Relaxed structures: amorphous SiO2/HfO2 with an oxide layer of 75% Be and 25% Al

Each slab has the added oxide between SiO2 below and HfO2 above. Learned potentials melted, quenched and relaxed it. DFT then relaxed only its middle, for up to 12 steps.

A slab (Al2Be6Hf24O105Si24), relaxed in r2SCAN:
161
Lattice="10.5 0 0 0 10.5 0 0 0 28" pbc="T T F"
O 5.556 5.339 5.392
O 2.915 6.08 5.418
O 3.831 10.454 5.431
O 4.749 7.971 5.512
O 6.627 9.704 5.535
O 1.243 9.675 5.666
O 7.293 3.114 5.944
Si 4.431 6.442 5.897
O 9.223 9.119 5.934
Si 5.069 9.499 5.971
O 1.045 4.351 6.052
O 0.517 7.113 6.051
Si 2.395 0.167 6.229
O 1.891 1.73 6.284
Si 1.555 5.878 6.308
O 9.864 2.401 6.355
Si 6.113 4.17 6.39
Si 0.204 8.68 6.442
Si 7.862 9.688 6.612
Si 0.844 2.901 6.789
Si 8.362 2.306 6.921
O 4.822 3.277 6.862
O 8.015 0.734 7.1
O 4.457 6.346 7.511
O 5.171 9.845 7.57
O 6.718 4.893 7.729
O 2.683 10.059 7.716
O 7.599 8.615 7.827
O 1.917 5.953 7.889
O 0.293 8.938 8.049
Si 4.509 2.993 8.442
O 8.348 3.036 8.392
O 0.941 3.118 8.402
O 3.85 1.557 8.641
Si 3.371 5.82 8.574
Si 4.021 10.445 8.552
Si 7.117 3.914 8.973
O 3.652 4.265 8.991
O 5.878 2.947 9.316
O 0.927 0.792 9.387
Si 7.804 8.923 9.45
Si 0.465 9.72 9.425
Si 0.51 2.336 9.787
O 9.258 9.901 9.91
O 3.608 6.586 9.96
O 4.082 9.858 10.001
O 6.704 9.858 10.047
O 7.62 4.717 10.258
O 8.002 7.573 10.3
O 9.528 2.003 10.481
O 1.213 8.969 10.577
Be 5.37 10.035 10.701
O 1.205 3.287 10.899
Si 9.331 0.583 11.261
Hf 7.451 6.14 11.527
Si 3.928 6.167 11.491
Be 1.362 9.956 11.749
O 5.51 5.886 11.809
O 3.005 4.925 11.954
O 0.117 0.246 12.117
O 5.411 0.001 12.185
O 8.025 0.434 12.18
Si 1.742 3.967 12.269
O 3.595 7.483 12.309
O 2.727 10.033 12.492
O 8.634 5.494 12.965
Si 6.822 10.191 12.956
Be 4.119 0.015 13.112
O 2.252 2.724 13.14
O 0.648 4.827 13.125
Si 2.928 8.577 13.233
O 6.903 8.612 13.281
O 1.509 8.109 13.74
Si 9.834 5.188 14.02
O 4.215 1.295 14.089
O 4.166 9.142 14.161
O 6.624 0.396 14.436
Si 2.783 2.083 14.506
O 6.107 3.048 14.519
O 1.827 0.923 15.004
Si 5.622 1.583 14.96
O 4.401 6.416 14.991
O 7.003 6.44 15.02
O 9.97 6.603 14.971
Hf 5.729 8.055 14.972
O 9.537 4.029 15.127
Hf 5.75 4.882 15.199
Al 0.596 8.016 15.166
Be 0.506 0.509 15.495
O 3.286 3.211 15.524
O 10.312 9.6 15.603
O 7.323 8.61 16.394
O 5.316 1.368 16.525
O 1.803 7.72 16.453
O 10.364 1.447 16.62
O 7.384 4.588 16.589
Hf 8.44 6.559 16.629
O 4.726 8.208 16.779
O 7.922 1.434 16.869
Be 3 3.268 17.033
Hf 9.036 3.26 16.973
O 4.862 4.931 16.957
Hf 3.402 6.443 17.137
Hf 8.751 10.073 17.057
O 2.298 4.593 17.497
O 9.613 8 17.535
O 9.751 5.28 17.622
O 2.775 1.899 17.811
Be 3.42 0.433 18.055
O 7.15 6.673 18.246
Hf 0.952 8.422 18.228
O 2.117 10.077 18.204
Hf 0.937 1.338 18.326
Hf 6.325 1.464 18.28
Hf 6.028 8.436 18.255
Hf 6.263 4.7 18.403
Al 0.849 4.974 18.468
O 7.283 10.071 18.517
O 7.605 3.173 18.616
O 10.492 3.179 18.634
O 1.628 6.633 18.706
O 10.065 10.237 18.703
O 4.717 10.357 18.724
O 5.016 3.113 18.822
O 4.561 6.742 18.805
O 0.695 1.427 20.415
O 5.945 1.427 20.413
O 0.696 4.927 20.417
O 5.946 4.929 20.415
O 0.699 8.422 20.42
O 5.947 8.425 20.416
O 3.418 1.435 20.609
O 8.668 1.426 20.608
O 3.417 4.938 20.611
O 8.669 4.93 20.611
O 3.418 8.433 20.611
O 8.67 8.427 20.611
Hf 4.533 3.186 20.897
Hf 9.783 3.178 20.898
Hf 4.536 6.684 20.899
Hf 9.787 6.679 20.903
Hf 4.534 10.183 20.897
Hf 9.784 10.178 20.898
Hf 1.948 1.433 21.999
Hf 7.196 1.426 21.998
Hf 1.948 4.934 22.003
Hf 7.199 4.928 22
Hf 1.951 8.431 22.004
Hf 7.199 8.427 22
O 0.652 3.184 22.373
O 3.095 3.185 22.423
O 5.902 3.182 22.372
O 8.343 3.176 22.421
O 0.657 6.678 22.378
O 3.1 6.686 22.43
O 5.907 6.679 22.373
O 8.348 6.679 22.428
O 0.653 10.183 22.373
O 3.094 10.185 22.422
O 5.901 10.181 22.372
O 8.344 10.177 22.422

A slab (Al2Be6Hf24O105Si24), relaxed in r2SCAN:
161
Lattice="10.5 0 0 0 10.5 0 0 0 27" pbc="T T F"
O 7.792 6.409 5.098
O 9.318 0.576 5.212
O 5.131 6.697 5.206
O 0.735 9.336 5.236
O 4.4 3.028 5.288
O 6.5 4.325 5.251
O 9.634 3.344 5.382
O 7.236 1.981 5.537
O 1.735 3.892 5.473
O 2.828 7.731 5.495
O 10.344 5.91 5.589
Si 6.416 5.857 5.673
Si 8.843 1.992 5.872
Si 5.953 2.95 5.853
O 9.013 8.357 5.852
Si 9.833 9.723 5.948
Si 0.259 4.372 5.993
Si 9.035 6.769 6.054
Si 2.049 9.017 6.093
Si 3.193 3.701 6.202
O 2.794 10.474 6.201
Si 3.943 6.858 6.309
O 3.531 5.275 6.683
O 3.059 2.506 7.324
O 6.294 5.914 7.302
O 9.304 1.963 7.441
O 5.747 2.725 7.442
O 4.352 7.884 7.545
O 9.842 10.011 7.548
Si 2.815 0.906 7.553
O 0.318 4.396 7.62
O 8.743 6.346 7.626
O 1.593 8.544 7.576
O 1.346 0.961 8.244
Si 10.226 0.905 8.275
O 3.918 0.04 8.439
Si 7.461 5.685 8.404
O 7.516 4.09 8.721
Si 4.104 8.923 8.781
Si 6.228 3.111 8.928
Si 0.933 4.905 9.053
O 0.892 6.527 9.107
Si 1.417 8.035 9.099
O 2.507 4.532 9.272
O 5.025 3.894 9.648
O 7.214 6.581 9.719
O 2.911 8.286 9.691
O 5.393 8.907 9.735
O 9.893 0.863 9.848
O 6.579 1.784 9.794
O 0.405 8.925 9.968
O 0.115 4.266 10.283
Si 3.591 4.028 10.365
O 3.077 2.533 10.842
Si 0.202 10.298 10.795
O 1.681 0.373 11.207
Si 6.898 1.259 11.285
Si 7.266 6.651 11.335
Si 5.655 9.103 11.294
O 6.939 10.123 11.354
O 3.738 4.905 11.686
Si 2.239 1.692 11.896
O 8.137 2.087 11.875
O 6.948 5.2 11.869
O 8.544 7.406 11.888
Al 0.179 4.133 11.984
O 5.988 7.62 11.953
O 9.871 10.065 12.104
O 4.452 9.61 12.262
O 5.732 1.558 12.399
O 0.977 2.54 12.586
O 1.254 5.324 12.709
Al 9.389 8.587 12.82
Be 2.863 5 12.9
O 9.34 4.085 13.044
Be 6.406 4.81 13.159
O 3.107 1.39 13.281
Si 8.303 2.893 13.278
O 0.274 7.749 13.442
O 2.872 6.924 13.489
Hf 4.895 0.474 13.706
Si 1.262 6.589 13.774
O 6.894 3.514 13.857
Hf 4.699 7.353 14.043
O 3.031 4.125 14.194
O 8.474 9.284 14.188
O 8.941 1.843 14.332
O 5.654 5.605 14.285
Be 3.364 2.608 14.436
O 5.706 9.183 14.471
Hf 0.382 1.905 14.579
Be 7.155 8.821 14.811
O 0.48 0.012 15.033
O 4.839 2.139 15.154
O 1.14 5.976 15.291
O 2.322 2.229 15.574
Hf 5.938 3.976 15.708
O 0.115 3.483 15.877
O 4.079 7.287 15.877
O 7.67 7.962 15.962
Hf 9.325 9.419 16.044
Hf 2.028 4.296 16.061
O 0.513 8.281 16.128
O 7.806 3.488 16.35
O 3.61 0.141 16.738
O 8.02 0.251 16.72
O 4.057 4.181 16.682
Hf 1.821 9.78 16.689
Be 9.357 3.995 16.79
O 6.148 5.482 17.097
Hf 3.826 2.004 17.252
O 9.365 5.557 17.294
O 0.527 0.425 17.489
Hf 0.549 6.83 17.493
Hf 7.712 1.901 17.595
O 2.217 5.655 17.629
Hf 4.299 6.37 17.578
Hf 7.601 6.854 17.578
O 5.776 2.517 17.822
O 2.058 2.738 18.022
O 9.281 8.155 17.994
O 2.158 8.297 18.042
Be 0.572 1.851 18.125
O 9.518 2.751 18.05
O 5.785 7.775 18.099
O 0.54 1.649 19.681
O 4.038 1.65 19.681
O 7.539 1.651 19.682
O 0.54 6.901 19.673
O 4.041 6.902 19.673
O 7.542 6.902 19.674
O 0.541 4.176 19.871
O 4.037 4.176 19.868
O 7.539 4.178 19.87
O 0.54 9.428 19.87
O 4.045 9.429 19.87
O 7.543 9.431 19.867
Hf 2.288 3.059 20.163
Hf 5.788 3.062 20.16
Hf 9.289 3.062 20.162
Hf 2.292 8.313 20.153
Hf 5.793 8.313 20.154
Hf 9.291 8.313 20.156
Hf 0.541 0.396 21.264
Hf 4.043 0.397 21.264
Hf 7.542 0.397 21.264
Hf 0.541 5.649 21.258
Hf 4.039 5.649 21.256
Hf 7.54 5.65 21.258
O 2.288 1.69 21.639
O 5.786 1.694 21.637
O 9.292 1.692 21.637
O 2.289 6.942 21.626
O 5.79 6.945 21.628
O 9.293 6.943 21.63
O 2.291 4.5 21.688
O 5.788 4.504 21.682
O 9.289 4.502 21.685
O 2.293 9.747 21.683
O 9.289 9.748 21.688
O 5.795 9.75 21.686

A slab (Al2Be6Hf24O105Si24), relaxed in r2SCAN:
161
Lattice="10.5 0 0 0 10.5 0 0 0 28" pbc="T T F"
O 3.676 7.601 5.274
O 3.082 10.198 5.408
O 5.307 5.463 5.489
O 2.122 2.226 5.57
O 2.661 4.949 5.564
O 0.123 4.007 5.766
O 5.762 9.239 5.781
Si 3.829 6.07 5.871
O 0.396 0.261 5.998
O 7.866 4.524 6.023
O 7.292 7.121 6.014
Si 4.127 9.036 5.953
Si 1.979 0.696 6.146
O 8.884 2.026 6.124
Si 1.704 3.715 6.127
O 8.358 9.813 6.078
Si 9.169 3.607 6.448
Si 6.698 5.622 6.37
Si 7.172 8.71 6.447
Si 9.377 0.523 6.576
O 3.804 6.419 7.454
O 4.008 9.13 7.569
O 2.336 0.606 7.741
O 1.901 3.538 7.73
O 6.119 5.39 7.922
O 9.402 3.874 8.033
O 7.287 8.563 8.081
O 9.405 0.626 8.203
O 8.967 6.445 8.317
Si 4.685 5.792 8.645
Si 3.455 10.267 8.565
Si 9.754 5.168 8.938
O 0.86 5.498 8.99
Si 8.414 7.812 8.991
O 4.608 0.813 9.088
Si 2.052 4.364 9.116
O 3.645 4.704 9.272
O 9.605 8.833 9.398
O 2.592 9.406 9.649
Si 9.527 10.456 9.679
O 4.977 6.818 9.925
O 7.745 7.278 10.341
O 0.462 0.307 10.444
O 9.214 4.909 10.394
O 8.252 0.355 10.538
O 1.681 3.639 10.536
Si 4.69 0.416 10.737
O 5.145 9.354 10.881
Si 1.851 10.122 10.904
Be 7.384 1.476 11.039
Si 5.07 7.764 11.273
O 3.144 0.561 11.393
O 5.762 1.446 11.362
O 7.865 2.837 11.426
Si 8.75 4.091 11.716
Si 1.214 4.31 11.95
O 1.437 5.953 11.908
Si 7.845 6.921 11.898
O 1.523 8.989 12.076
O 3.713 7.564 12.197
O 7.761 5.308 12.337
O 6.336 7.446 12.297
O 10.218 3.852 12.375
Al 0.556 7.428 12.476
O 9.306 7.418 12.464
Be 5.555 2.333 12.717
Be 2.958 6.424 13.033
Be 2.89 8.703 13.043
O 5.266 3.8 13.054
O 2.113 3.824 13.209
Be 6.678 4.407 13.574
Be 3.807 4.037 13.783
O 5.599 1.461 13.904
O 1.75 7.308 13.883
O 8.015 3.552 14.05
O 3.784 5.642 14.072
O 3.632 9.489 14.091
O 6.631 5.474 14.736
O 10.311 5.243 14.82
O 10.239 2.432 15.14
Si 8.636 2.641 15.219
O 3.304 3.311 15.177
Hf 1.203 3.806 15.188
Si 6.112 1.066 15.311
Al 5.049 5.949 15.253
O 5.95 9.933 15.375
O 7.718 1.348 15.54
Si 1.577 7.158 15.531
Si 4.324 9.037 15.454
Hf 8.515 5.573 15.575
O 5.235 7.658 15.561
O 0.228 7.932 15.904
O 8.103 7.482 15.988
O 2.807 8.111 16.046
O 1.81 5.706 16.308
O 8.399 3.664 16.534
O 5.251 1.706 16.589
O 4.848 4.998 16.779
Hf 6.723 8.627 16.876
O 4.37 9.589 17.05
Hf 3.851 3.212 17.055
O 8.494 9.635 17.077
O 1.727 3.18 17.206
O 1.539 0.009 17.598
O 9.089 5.861 17.576
Hf 9.658 7.961 17.556
Hf 2.578 8.765 18.003
O 6.414 7.167 18.12
O 0.964 7.403 18.35
O 9.863 2.008 18.5
Hf 8.709 4.012 18.499
Hf 1.756 5.568 18.528
Hf 8.533 0.449 18.621
Hf 5.192 0.618 18.597
Hf 1.434 1.576 18.62
O 3.513 1.83 18.577
O 3.437 6.942 18.59
O 6.952 1.703 18.67
Hf 5.18 5.829 18.67
O 6.705 9.684 18.894
O 3.445 4.423 18.974
O 0.1 4.468 19.141
O 6.848 4.513 19.094
O 9.996 9.475 19.09
O 3.623 9.772 19.268
O 1.644 0.461 20.736
O 5.144 0.464 20.731
O 8.635 0.463 20.733
O 1.646 5.712 20.741
O 5.148 5.715 20.743
O 8.637 5.713 20.745
O 1.648 3.184 20.93
O 5.145 3.186 20.935
O 8.643 3.187 20.933
O 1.647 8.434 20.932
O 5.15 8.433 20.936
O 8.646 8.433 20.932
Hf 3.397 4.3 21.223
Hf 6.894 4.303 21.226
Hf 10.397 4.3 21.222
Hf 3.399 9.547 21.216
Hf 6.896 9.549 21.216
Hf 10.396 9.548 21.218
Hf 1.646 1.711 22.32
Hf 5.145 1.709 22.319
Hf 8.643 1.712 22.319
Hf 1.647 6.963 22.324
Hf 5.148 6.962 22.329
Hf 8.646 6.964 22.328
O 3.398 0.413 22.689
O 6.891 0.416 22.691
O 10.389 0.416 22.689
O 3.394 2.856 22.749
O 6.894 2.858 22.749
O 10.397 2.856 22.742
O 3.397 5.666 22.698
O 6.894 5.666 22.707
O 10.398 5.666 22.696
O 3.397 8.108 22.747
O 10.397 8.109 22.747
O 6.899 8.111 22.751

A slab (Al2Be6Hf24O105Si24), relaxed in r2SCAN:
161
Lattice="10.5 0 0 0 10.5 0 0 0 28" pbc="T T F"
O 2.317 4.683 5.27
O 10.159 4.002 5.432
O 4.77 3.497 5.463
O 4.715 6.122 5.54
O 7.372 3.883 5.822
Si 3.841 4.795 5.862
O 1.594 2.268 6.043
Si 1.159 3.825 6.058
O 6.919 7.622 6.074
O 6.469 1.469 6.295
Si 6.066 3.047 6.346
O 2.811 0.039 6.416
Si 8.874 3.632 6.384
O 8.157 9.908 6.417
Si 5.41 7.195 6.55
O 4.389 8.449 6.618
O 8.982 2.022 6.677
O 9.612 7.793 6.83
Si 7.846 0.887 6.973
Si 8.081 8.376 6.958
Si 2.26 1.358 7.192
Si 3.17 9.232 7.309
O 3.602 4.779 7.461
O 1.856 8.238 7.476
O 1.033 4.197 7.645
O 8.996 4.578 7.706
O 5.712 3.369 7.918
O 3.384 2.216 8.005
Si 0.318 7.854 7.951
O 5.585 6.609 8.065
O 1.217 0.791 8.295
Si 4.162 3.597 8.404
O 7.567 8.204 8.517
O 7.768 0.681 8.558
Si 10.361 4.846 8.559
O 0.245 6.421 8.725
O 3.718 9.927 8.685
O 10.392 9.069 8.928
Si 6.436 7.337 9.225
Si 0.418 0.043 9.466
O 5.571 0.699 9.94
O 10.12 3.92 9.863
O 4.091 4.059 9.936
Si 4.717 9.821 9.948
Si 7.179 0.981 10.043
O 5.517 8.418 9.975
O 9.888 1.093 10.127
Be 9.353 2.601 10.091
O 7.088 6.269 10.236
O 7.685 2.503 10.476
O 1.437 10.171 10.715
O 7.628 10.433 11.209
O 3.959 9.682 11.362
Si 4.05 4.475 11.482
Si 6.915 5.94 11.806
O 2.734 5.305 11.891
O 5.346 5.423 11.949
Be 7.694 3.082 12.088
Si 1.353 0.232 12.208
O 8.013 4.816 12.307
Al 8.808 0.383 12.352
O 1.365 1.85 12.35
O 4.141 3.13 12.38
O 9.1 2.163 12.453
O 7.064 7.347 12.637
O 0.201 4.09 12.779
Si 3.668 9.181 12.838
Al 1.37 5.4 12.939
O 10.422 10.363 12.888
Si 0.076 2.525 13.062
O 6.623 2.644 13.121
Be 9.396 5.01 13.225
O 10.416 6.436 13.178
O 3.512 7.646 13.21
O 2.399 10.089 13.268
Si 5.166 2.995 13.646
O 4.949 9.758 13.758
O 8.287 10.165 13.923
Hf 6.9 8.72 14.028
O 5.013 4.402 14.479
Hf 4.129 6.162 14.458
O 4.579 1.786 14.616
O 10.414 2.108 14.634
O 2.144 5.302 14.551
O 9.342 4.809 14.844
O 5.623 7.426 15.032
Si 4.788 0.271 15.098
Hf 9.941 6.84 15.081
O 0.195 8.658 15.069
Hf 10.127 10.464 15.142
O 8.059 7.582 15.33
Be 9.713 3.401 15.587
O 6.289 0.036 15.665
Be 6.779 6.9 15.886
O 3.726 10.224 16.177
O 3.608 6.256 16.416
O 8.561 2.758 16.563
Hf 1.983 4.779 16.552
O 8.7 10.447 16.633
O 0.385 3.591 16.733
O 0.598 6.397 16.683
O 0.778 0.252 16.906
O 3.175 3.241 16.922
Hf 7.15 1.354 16.998
O 6.513 5.982 17.007
O 6.082 3.187 17.197
Si 6.481 4.644 17.837
Be 1.403 1.322 17.864
O 5.326 0.978 18.135
O 5.157 8.398 18.233
Hf 3.935 9.923 18.153
Hf 4.332 2.766 18.337
Hf 9.562 3.303 18.333
Hf 4.15 6.681 18.287
Hf 9.751 10.386 18.334
O 9.968 8.432 18.516
O 2.403 5.447 18.593
Hf 0.53 6.761 18.64
O 2.763 1.255 18.697
O 5.091 4.812 18.724
O 8.074 1.272 18.788
O 0.21 1.663 18.8
O 7.782 4.509 18.767
O 2.574 8.228 18.757
O 10.363 4.979 18.931
O 3.899 3.123 20.439
O 9.15 3.12 20.443
O 3.895 6.63 20.437
O 9.147 6.619 20.442
O 3.901 10.121 20.435
O 9.153 10.114 20.443
O 1.374 3.123 20.631
O 6.626 3.121 20.637
O 1.371 6.624 20.631
O 6.622 6.622 20.634
O 1.376 10.122 20.63
O 6.627 10.121 20.636
Hf 2.492 1.372 20.921
Hf 7.742 1.37 20.929
Hf 2.488 4.875 20.922
Hf 7.739 4.873 20.927
Hf 2.491 8.373 20.919
Hf 7.74 8.371 20.927
Hf 5.155 3.12 22.024
Hf 10.406 3.12 22.024
Hf 5.152 6.623 22.022
Hf 10.404 6.621 22.023
Hf 5.154 10.12 22.021
Hf 10.409 10.118 22.023
O 1.056 1.37 22.444
O 3.863 1.374 22.392
O 6.303 1.37 22.449
O 9.116 1.373 22.398
O 1.053 4.872 22.446
O 3.859 4.877 22.393
O 6.3 4.872 22.45
O 9.113 4.873 22.397
O 1.055 8.372 22.446
O 3.862 8.377 22.393
O 6.302 8.369 22.449
O 9.113 8.37 22.4

A slab (Al2Be6Hf24O105Si24), relaxed in r2SCAN:
161
Lattice="10.5 0 0 0 10.5 0 0 0 28" pbc="T T F"
O 1.498 8.148 5.268
O 4.139 8.991 5.398
O 9.318 9.075 5.37
O 6.758 9.815 5.637
O 3.448 6.298 5.688
Si 2.994 7.885 5.871
Si 0.307 8.926 6.059
O 0.81 10.486 6.162
Si 5.265 9.789 6.324
Si 8.231 9.89 6.296
O 5.073 0.924 6.498
O 8.931 0.849 6.688
O 4.364 3.748 6.729
O 0.397 2.699 6.94
Si 3.603 5.219 6.949
Si 0.012 1.104 7.051
Si 4.455 2.186 7.335
O 2.082 4.79 7.379
O 2.952 1.601 7.534
O 2.825 8.132 7.479
O 10.45 8.149 7.477
O 5.263 8.869 7.701
O 8.076 9.159 7.729
Si 1.056 3.74 8.049
O 4.382 6.175 8.056
O 8.307 6.559 8.148
Si 4.171 7.804 8.337
Si 9.045 8.014 8.307
O 0.596 0.721 8.549
O 5.297 2.321 8.734
O 6.665 4.502 8.849
Si 2.056 1.378 8.867
O 10.365 4.466 8.855
O 1.791 2.946 9.26
Si 7.465 5.858 9.342
Si 5.812 3.416 9.736
O 4.205 8.031 9.94
O 9.418 8.291 9.871
O 2.791 0.615 10.049
O 6.577 7.056 9.958
Si 9.753 4.289 10.34
O 4.611 4.233 10.43
O 8.498 5.325 10.478
O 9.319 2.777 10.553
O 6.115 9.722 10.639
O 6.547 2.3 10.749
Si 5.665 8.185 10.684
Be 6.673 0.569 10.898
Si 10.293 8.603 11.206
O 0.815 9.788 11.203
Be 2.128 10.487 11.238
Al 8.077 2.42 11.643
O 0.18 4.661 11.638
O 0.647 7.23 11.553
Si 3.826 4.192 11.847
O 7.948 0.671 11.87
O 2.651 5.374 11.908
Si 1.135 5.83 12.13
O 3.307 2.734 12.215
O 5.61 7.663 12.242
O 9.205 8.888 12.424
O 2.859 0.118 12.729
O 7.851 3.471 12.943
O 4.926 4.66 12.939
Be 3.716 1.511 12.956
Si 8.355 10.108 13.07
O 6.925 9.549 13.574
Si 5.846 8.372 13.66
O 0.822 6.093 13.862
Si 2.965 9.652 14.033
O 4.849 1.358 14.074
O 4.428 8.976 14.127
O 1.884 8.464 14.224
O 8.969 0.447 14.289
Be 9.804 6.408 14.315
Si 7.978 4.005 14.411
O 8.488 5.57 14.466
O 3.37 6.301 14.723
Hf 4.478 4.666 14.809
Si 1.936 6.954 14.847
O 6.398 7.467 14.928
O 9.138 3.061 15.127
O 9.441 7.663 15.089
Be 8.621 1.542 15.23
O 3.009 3.477 15.167
O 6.508 3.864 15.184
Be 7.916 6.92 15.239
O 2.975 0.124 15.376
Si 4.49 0.775 15.502
O 1.475 6.998 16.424
O 5.264 10.206 16.514
O 7.956 1.683 16.697
O 4.505 1.968 16.693
O 0.913 1.806 16.838
O 7.82 6.979 16.829
O 0.864 4.336 16.887
O 4.721 4.67 16.938
O 8.023 9.487 16.935
Hf 2.523 3.063 17.035
Hf 9.711 8.358 16.98
Hf 6.204 8.319 17.089
O 1.046 9.318 17.141
Hf 9.747 3.071 17.219
Hf 6.307 3.223 17.25
O 8.047 4.285 17.174
O 4.238 7.697 17.169
Al 2.535 8.25 17.579
O 9.844 6.868 18.332
Hf 0.998 0.434 18.388
Hf 7.993 0.41 18.389
Hf 4.56 0.518 18.441
Hf 0.989 5.649 18.411
O 2.787 1.578 18.521
Hf 7.972 5.768 18.471
Hf 4.399 5.957 18.474
O 9.688 1.607 18.632
O 6.251 1.673 18.623
O 6.199 6.915 18.635
O 2.745 4.357 18.749
O 2.536 6.911 18.78
O 2.908 9.586 18.788
O 6.189 9.586 18.839
O 6.247 4.395 18.92
O 9.802 4.366 18.923
O 9.703 9.611 18.861
O 4.487 0.249 20.529
O 1.002 0.256 20.535
O 8.007 0.251 20.534
O 1.003 5.505 20.529
O 4.503 5.501 20.533
O 7.985 5.504 20.534
O 0.997 2.982 20.732
O 4.496 2.972 20.716
O 7.991 2.978 20.722
O 1.002 8.228 20.722
O 4.5 8.225 20.724
O 8.003 8.228 20.732
Hf 2.75 4.096 21.013
Hf 6.242 4.098 21.017
Hf 9.744 4.093 21.015
Hf 2.75 9.346 21.015
Hf 6.249 9.339 21.013
Hf 9.753 9.347 21.021
Hf 0.998 1.51 22.118
Hf 4.494 1.509 22.11
Hf 7.994 1.512 22.113
Hf 1.002 6.762 22.112
Hf 4.499 6.758 22.117
Hf 7.998 6.757 22.119
O 2.746 0.218 22.49
O 6.244 0.217 22.477
O 9.752 0.219 22.492
O 2.751 2.66 22.541
O 6.241 2.658 22.541
O 9.74 2.659 22.54
O 2.751 5.468 22.484
O 6.244 5.466 22.495
O 9.747 5.468 22.481
O 2.749 7.91 22.543
O 6.248 7.908 22.544
O 9.754 7.908 22.544

A slab (Al2Be6Hf24O105Si24), relaxed in r2SCAN:
161
Lattice="10.5 0 0 0 10.5 0 0 0 28" pbc="T T F"
O 9.98 6.447 5.343
O 8.835 9.25 5.363
O 1.002 4.284 5.689
O 8.344 1.584 5.77
Si 9.176 7.733 5.981
O 4.013 0.08 6.144
O 3.7 4.014 6.106
O 8.813 4.104 6.084
O 5.351 8.254 6.137
O 2.123 1.965 6.209
Si 10.143 5.045 6.183
O 7.734 7.048 6.173
Si 8.335 0.041 6.292
O 6.27 3.27 6.355
Si 2.203 3.553 6.514
Si 7.845 2.907 6.605
O 1.362 9.98 6.568
O 6.756 10.362 6.632
O 5.545 5.747 6.724
Si 2.582 0.539 6.797
Si 5.262 9.753 6.76
Si 5.084 4.227 6.923
Si 6.294 7.138 6.854
O 10.095 8.07 7.278
O 9.394 0.018 7.547
Si 0.196 9.522 7.633
O 10.331 5.324 7.785
O 1.98 3.914 8.103
O 7.871 2.614 8.22
O 4.989 9.603 8.347
O 2.798 0.661 8.396
O 6.611 7.559 8.402
O 4.756 4.007 8.492
Si 0.583 4.335 8.832
O 10.26 2.956 9.005
O 0.914 9.46 9.082
Si 6.041 8.807 9.27
Si 8.786 2.586 9.508
Si 2.066 10.457 9.7
O 7.243 9.697 9.756
Si 4.933 4.107 10.093
O 1.042 5.042 10.212
O 8.744 1.184 10.278
O 5.723 2.766 10.542
O 8.372 3.797 10.491
O 5.614 5.446 10.493
O 3.074 9.506 10.548
O 3.017 6.822 10.573
O 5.298 8.082 10.555
O 1.475 1.11 10.7
Be 6.312 6.693 10.721
O 3.458 4.146 11.03
Si 7.926 10.479 11
Si 2.307 5.464 11.151
O 7.701 6.89 11.222
Si 3.721 8.159 11.179
O 8.915 9.531 11.791
O 6.678 0.637 11.856
Si 6.093 2.163 12.028
Si 0.876 1.687 12.116
O 10.053 2.672 12.129
Si 8.723 3.593 12.058
Be 3.428 2.988 12.323
O 1.88 5.736 12.638
Si 8.029 6.293 12.647
O 7.381 2.941 12.712
O 9.079 5.039 12.683
O 4.696 2.311 12.798
O 1.958 2.743 12.767
O 3.86 8.222 12.769
O 0.471 0.472 13.082
Al 9.619 8.877 13.237
O 6.718 5.818 13.477
O 8.541 7.47 13.7
Be 1.192 6.563 13.765
O 0.606 8.101 13.779
Be 9.938 0.768 14.159
O 9 10.07 14.429
O 6.165 8.9 14.615
Hf 4.124 8.383 14.772
Hf 1.151 3.411 14.921
O 0.788 5.506 14.906
O 9.94 2.023 14.999
Hf 6.886 6.89 15.095
O 2.415 1.932 15.191
O 2.392 7.258 15.228
Be 1.3 8.549 15.184
O 2.534 9.75 15.229
Al 7.534 9.774 15.302
O 4.977 6.61 15.383
Si 2.591 0.659 16.099
O 2.495 4.382 16.144
Si 2.01 5.948 16.184
O 7.325 0.627 16.393
O 8.019 5.893 16.427
O 4.671 3.284 16.52
O 0.344 8.609 16.54
O 7.884 8.522 16.562
O 0.186 3.441 16.732
O 4.477 8.431 16.846
O 4.031 0.637 16.919
Hf 9.22 2.069 16.943
O 7.55 3.177 16.902
Be 4.673 6.826 17.022
O 1.401 0.659 17.217
Hf 5.863 1.966 17.191
Hf 9.459 7.144 17.201
O 0.792 6.153 17.333
O 3.263 6.207 17.399
O 5.688 5.776 17.884
Hf 3.986 4.385 17.973
O 9.318 0.436 18.135
Hf 7.397 4.759 18.233
Hf 0.583 9.706 18.254
Hf 7.552 9.765 18.34
Hf 0.432 4.452 18.424
Hf 4.308 9.636 18.367
O 5.945 0.511 18.611
O 9.192 5.745 18.635
O 9.344 3.171 18.802
O 5.817 3.295 18.809
O 2.276 3.583 18.806
O 9.332 8.46 18.781
O 2.382 8.939 18.795
O 5.985 8.527 18.878
O 0.587 4.498 20.458
O 4.085 4.496 20.462
O 7.59 4.501 20.464
O 0.592 9.747 20.471
O 4.101 9.75 20.469
O 7.596 9.752 20.474
O 0.592 1.973 20.653
O 4.092 1.974 20.659
O 7.592 1.977 20.666
O 0.592 7.226 20.657
O 4.092 7.227 20.657
O 7.591 7.228 20.664
Hf 2.341 3.092 20.943
Hf 9.343 3.093 20.947
Hf 5.841 3.092 20.95
Hf 2.342 8.343 20.952
Hf 5.843 8.344 20.956
Hf 9.343 8.346 20.957
Hf 0.594 0.51 22.049
Hf 0.589 5.756 22.041
Hf 4.088 5.757 22.043
Hf 7.59 5.757 22.048
Hf 4.093 0.508 22.051
Hf 7.593 0.51 22.055
O 2.338 4.467 22.412
O 5.839 4.467 22.417
O 9.341 4.468 22.416
O 2.345 9.718 22.421
O 5.844 9.72 22.425
O 9.344 9.719 22.429
O 2.34 1.66 22.474
O 5.84 1.66 22.479
O 9.347 1.661 22.476
O 2.34 6.906 22.473
O 5.837 6.906 22.479
O 9.342 6.907 22.477
